Relaxed structures: P-6m2 NbN(10-10) on P2/c MgWO4(11-1)

10 cells of NbN(10-10) on 2 of MgWO4(11-1), with [2-423] along [101]; the film is strained by +2.9% and +2.0% in the plane and −1.2% along its normal. The learned potential PET-MAD placed the film on the substrate, for up to three pairs of terminations. DFT then relaxed up to 6 Å on each side of the interface, with the rest of the substrate held and the rest of the film rigid, and the same atoms of each slab alone.

The interface (28 Mg, 50 N, 50 Nb, 112 O and 28 W atoms), relaxed in r2SCAN+rVV10:
268
Lattice="6.7404 0 0 -0.3543 13.1814 0 0 0 46.08" pbc="T T F"
O 6.048 5.071 7.138
O 2.5 11.661 7.138
O 3.494 5.182 7.156
O -0.053 11.772 7.156
O 5.245 0.615 7.386
O 1.698 7.206 7.386
Mg 3.321 0.493 7.918
O 1.34 1.026 7.944
O 3.658 2.734 7.913
Mg 6.514 7.084 7.918
O 4.533 7.616 7.944
O 0.111 9.324 7.913
W 5.015 4.012 8.144
W 1.467 10.602 8.144
W 3.065 6.537 8.238
W 6.258 13.128 8.238
Mg 1.688 3.04 8.495
Mg 4.881 9.631 8.495
O 6.362 3.006 8.824
O 2.814 9.597 8.824
O 1.801 4.996 9.11
O 4.994 11.587 9.11
O 4.561 5.107 9.482
O 1.014 11.698 9.482
O 3.582 0.327 9.952
O 0.035 6.917 9.952
O 6.269 0.431 10.095
O 2.722 7.022 10.095
O 1.852 2.356 10.404
O 5.045 8.946 10.404
Mg 6.566 2.302 10.837
Mg 3.018 8.893 10.837
W 1.45 5.566 10.883
W 4.643 12.157 10.883
O 4.554 2.744 11.024
O 1.007 9.335 11.024
O 0.089 4.425 11.159
O 3.282 11.015 11.159
W 3.21 1.598 11.307
W 6.403 8.189 11.307
Mg 4.818 4.832 11.431
Mg 1.271 11.423 11.431
O 2.783 4.796 11.791
O 5.976 11.387 11.791
O 1.838 0.156 12.066
O 5.031 6.747 12.066
O 4.546 0.265 12.222
O 0.999 6.855 12.222
O 0.066 2.059 12.888
O 3.259 8.65 12.888
O 2.771 2.172 13.076
O 5.963 8.763 13.076
O 5.022 4.12 13.336
O 1.475 10.711 13.336
W 1.418 0.711 13.825
Mg 3.015 4.068 13.788
W 4.611 7.302 13.825
Mg 6.208 10.659 13.788
O 1.007 4.491 13.955
O 4.2 11.082 13.955
O 3.249 6.165 14.087
O -0.299 12.756 14.087
W 6.385 3.355 14.216
W 2.838 9.945 14.216
Mg 1.241 6.589 14.253
Mg 4.434 13.179 14.253
O 5.974 6.536 14.705
O 2.427 13.127 14.705
O 5.033 1.894 14.965
O 1.485 8.484 14.965
O 0.997 2.007 15.153
O 4.19 8.597 15.153
O 3.259 3.804 15.796
O 6.452 10.395 15.796
O 5.963 3.918 15.984
O 2.416 10.508 15.984
O 1.475 5.865 16.244
O 4.668 12.456 16.244
W 4.611 2.456 16.733
Mg 6.208 5.813 16.696
W 1.064 9.047 16.733
Mg 2.66 12.404 16.696
O 4.2 6.236 16.863
O 0.653 12.827 16.863
O 3.249 1.32 16.995
O 6.442 7.91 16.995
W 2.838 5.1 17.124
W 6.031 11.691 17.124
Mg 1.241 1.743 17.161
Mg 4.434 8.334 17.161
O 5.974 1.691 17.613
O 2.427 8.281 17.613
O 1.485 3.639 17.873
O 4.679 10.229 17.873
O 4.19 3.752 18.061
O 0.642 10.342 18.061
O 6.452 5.55 18.704
O 2.905 12.14 18.704
O 2.416 5.663 18.892
O 5.609 12.253 18.892
O 1.475 1.02 19.152
O 4.668 7.611 19.152
Mg 6.208 0.968 19.604
W 1.064 4.202 19.641
Mg 2.66 7.558 19.604
W 4.257 10.792 19.641
O 4.2 1.391 19.77
O 0.653 7.981 19.77
O 6.442 3.065 19.903
O 2.894 9.656 19.903
W 2.838 0.254 20.032
W 6.031 6.845 20.032
Mg 4.434 3.488 20.069
Mg 0.887 10.079 20.069
O 2.427 3.436 20.521
O 5.62 10.027 20.521
O 4.678 5.384 20.781
O 1.131 11.975 20.781
O 0.642 5.497 20.969
O 3.836 12.088 20.969
O 6.469 0.756 21.626
O 2.892 7.259 21.645
O 2.419 0.829 21.8
O 5.596 7.398 21.804
O 4.68 2.785 22.081
O 1.148 9.317 22.054
Mg 2.657 2.725 22.521
Mg 5.889 9.296 22.536
W 4.254 5.915 22.565
W 0.763 12.539 22.569
O 3.865 9.68 22.664
O 6.162 11.386 22.714
O 0.646 3.158 22.779
O 2.888 4.785 22.853
Mg 4.134 11.793 22.878
W 6.026 2 22.959
Mg 0.863 5.223 23.033
W 2.501 8.579 22.962
O 2.116 11.727 23.378
O 5.588 5.182 23.493
O 4.651 0.51 23.578
O 0.969 7.146 23.706
O 0.631 0.631 23.913
O 3.775 7.166 23.943
O 2.84 2.366 24.548
O 6.076 9.144 24.572
O 2.045 9.173 24.682
O 4.638 11.285 24.703
O 5.508 2.481 24.751
O 1.252 4.617 25.164
W 4.276 0.881 25.369
W 0.57 7.698 25.434
Mg 2.577 10.915 25.458
O 2.603 12.903 25.581
O 0.478 11.599 25.739
Mg 6.049 4.192 25.843
Mg 3.92 6.526 25.932
O 5.985 6.552 25.911
W 5.766 10.545 25.904
Mg 0.904 0.472 25.966
W 2.373 3.455 25.995
O 3.928 4.488 26.031
O 2.061 7.143 26.223
O 5.605 0.25 26.403
O 0.709 2.555 26.543
O 0.1 9.062 26.738
O 3.4 1.841 26.762
O 4.093 10.334 26.784
N 2.384 3.529 28.121
N 6.108 11.162 28.134
N 1.084 0.574 28.212
N 6.294 4.628 28.181
N 3.576 6.008 28.297
N 4.825 8.449 28.401
N 2.097 9.883 28.359
N 3.362 12.541 28.372
N 5.162 2.063 28.463
N 0.811 7.208 28.488
Nb 0.357 2.611 28.681
Nb 5.772 0.001 28.814
Nb 3.097 1.296 28.819
Nb 4.101 10.518 28.827
Nb 4.338 4.024 28.869
Nb 1.57 5.345 28.915
Nb 5.57 6.62 28.934
Nb 2.843 7.924 28.925
Nb 0.12 9.196 28.857
Nb 1.426 11.848 28.892
N 6.432 1.26 30.617
N 3.658 2.635 30.588
N 0.941 3.931 30.564
N 4.948 5.247 30.617
N 3.483 9.225 30.642
N 0.737 10.544 30.619
N 4.781 11.857 30.597
N 2.03 13.177 30.64
N 2.227 6.581 30.669
N 6.211 7.911 30.681
Nb 4.404 0.647 31.429
Nb 1.665 1.964 31.412
Nb 5.686 3.275 31.436
Nb 2.944 4.599 31.441
Nb 5.488 9.885 31.445
Nb 2.759 11.204 31.449
Nb 0.029 12.517 31.438
Nb 0.213 5.918 31.466
Nb 4.216 7.247 31.474
Nb 1.479 8.568 31.464
N 1.027 0.65 33.13
N 5.035 1.968 33.13
N 2.304 3.286 33.13
N 6.313 4.605 33.13
N 3.581 5.923 33.13
N 0.85 7.241 33.13
N 4.858 8.559 33.13
N 2.127 9.877 33.13
N 6.136 11.195 33.13
N 3.404 12.513 33.13
Nb 3.027 1.31 33.967
Nb 0.295 2.628 33.967
Nb 4.304 3.946 33.967
Nb 1.572 5.264 33.967
Nb 5.581 6.582 33.967
Nb 2.85 7.9 33.967
Nb 0.118 9.218 33.967
Nb 4.127 10.537 33.967
Nb 1.395 11.855 33.967
Nb 5.404 13.173 33.967
N 6.397 1.311 35.646
N 3.665 2.629 35.646
N 0.934 3.947 35.646
N 4.942 5.266 35.646
N 2.211 6.584 35.646
N 6.22 7.902 35.646
N 3.488 9.22 35.646
N 0.756 10.538 35.646
N 4.765 11.856 35.646
N 2.034 13.174 35.646
Nb 4.391 0.651 36.497
Nb 1.659 1.97 36.497
Nb 5.668 3.288 36.497
Nb 2.936 4.606 36.497
Nb 0.205 5.924 36.497
Nb 4.213 7.242 36.497
Nb 1.482 8.56 36.497
Nb 5.491 9.878 36.497
Nb 2.759 11.197 36.497
Nb 0.028 12.515 36.497
N 1.022 0.651 38.192
N 5.031 1.969 38.192
N 2.3 3.287 38.192
N 6.308 4.605 38.192
N 3.577 5.923 38.192
N 0.845 7.242 38.192
N 4.854 8.56 38.192
N 2.122 9.878 38.192
N 6.131 11.196 38.192
N 3.4 12.514 38.192
Nb 3.027 1.314 38.949
Nb 0.296 2.632 38.949
Nb 4.305 3.95 38.949
Nb 1.573 5.268 38.949
Nb 5.582 6.586 38.949
Nb 2.85 7.904 38.949
Nb 0.119 9.222 38.949
Nb 4.127 10.54 38.949
Nb 1.396 11.859 38.949
Nb 5.405 13.177 38.949

The strained slab of P-6m2 NbN(10-10) alone (50 N and 50 Nb atoms), relaxed in r2SCAN+rVV10:
100
Lattice="6.7404 0 0 -0.3543 13.1814 0 0 0 24" pbc="T T F"
N 1.026 0.659 6.713
N 5.035 1.977 6.713
N 2.303 3.295 6.713
N 6.312 4.613 6.713
N 3.581 5.931 6.713
N 0.849 7.249 6.713
N 4.858 8.567 6.713
N 2.126 9.886 6.713
N 6.135 11.204 6.713
N 3.403 12.522 6.713
Nb 5.762 0 7.269
Nb 3.03 1.318 7.269
Nb 0.298 2.636 7.269
Nb 4.307 3.954 7.269
Nb 1.576 5.272 7.269
Nb 5.584 6.591 7.269
Nb 2.853 7.909 7.269
Nb 0.121 9.227 7.269
Nb 4.13 10.545 7.269
Nb 1.399 11.863 7.269
N 2.392 -0.001 9.028
N 6.4 1.318 9.028
N 3.669 2.636 9.028
N 0.937 3.954 9.028
N 4.946 5.272 9.028
N 2.214 6.59 9.028
N 6.223 7.908 9.028
N 3.492 9.226 9.028
N 0.76 10.545 9.028
N 4.769 11.863 9.028
Nb 4.396 0.658 9.845
Nb 1.665 1.977 9.845
Nb 5.673 3.295 9.845
Nb 2.942 4.613 9.845
Nb 0.21 5.931 9.845
Nb 4.219 7.249 9.845
Nb 1.487 8.567 9.845
Nb 5.496 9.885 9.845
Nb 2.765 11.204 9.845
Nb 0.033 12.522 9.845
N 1.027 0.658 11.533
N 5.036 1.976 11.533
N 2.304 3.295 11.533
N 6.313 4.613 11.533
N 3.582 5.931 11.533
N 0.85 7.249 11.533
N 4.859 8.567 11.533
N 2.127 9.885 11.533
N 6.136 11.203 11.533
N 3.405 12.521 11.533
Nb 5.759 0 12.369
Nb 3.027 1.318 12.369
Nb 0.296 2.636 12.369
Nb 4.304 3.954 12.369
Nb 1.573 5.272 12.369
Nb 5.582 6.59 12.369
Nb 2.85 7.908 12.369
Nb 0.118 9.226 12.369
Nb 4.127 10.545 12.369
Nb 1.396 11.863 12.369
N 2.388 0.001 14.048
N 6.397 1.319 14.048
N 3.666 2.637 14.048
N 0.934 3.955 14.048
N 4.943 5.274 14.048
N 2.211 6.592 14.048
N 6.22 7.91 14.048
N 3.489 9.228 14.048
N 0.757 10.546 14.048
N 4.766 11.864 14.048
Nb 4.391 0.66 14.899
Nb 1.66 1.978 14.899
Nb 5.668 3.296 14.899
Nb 2.937 4.614 14.899
Nb 0.205 5.932 14.899
Nb 4.214 7.25 14.899
Nb 1.482 8.568 14.899
Nb 5.491 9.886 14.899
Nb 2.76 11.205 14.899
Nb 0.028 12.523 14.899
N 1.023 0.659 16.594
N 5.032 1.977 16.594
N 2.3 3.295 16.594
N 6.309 4.613 16.594
N 3.577 5.931 16.594
N 0.846 7.25 16.594
N 4.855 8.568 16.594
N 2.123 9.886 16.594
N 6.132 11.204 16.594
N 3.4 12.522 16.594
Nb 5.759 0.004 17.351
Nb 3.028 1.322 17.351
Nb 0.296 2.64 17.351
Nb 4.305 3.958 17.351
Nb 1.573 5.276 17.351
Nb 5.582 6.594 17.351
Nb 2.851 7.912 17.351
Nb 0.119 9.23 17.351
Nb 4.128 10.549 17.351
Nb 1.396 11.867 17.351
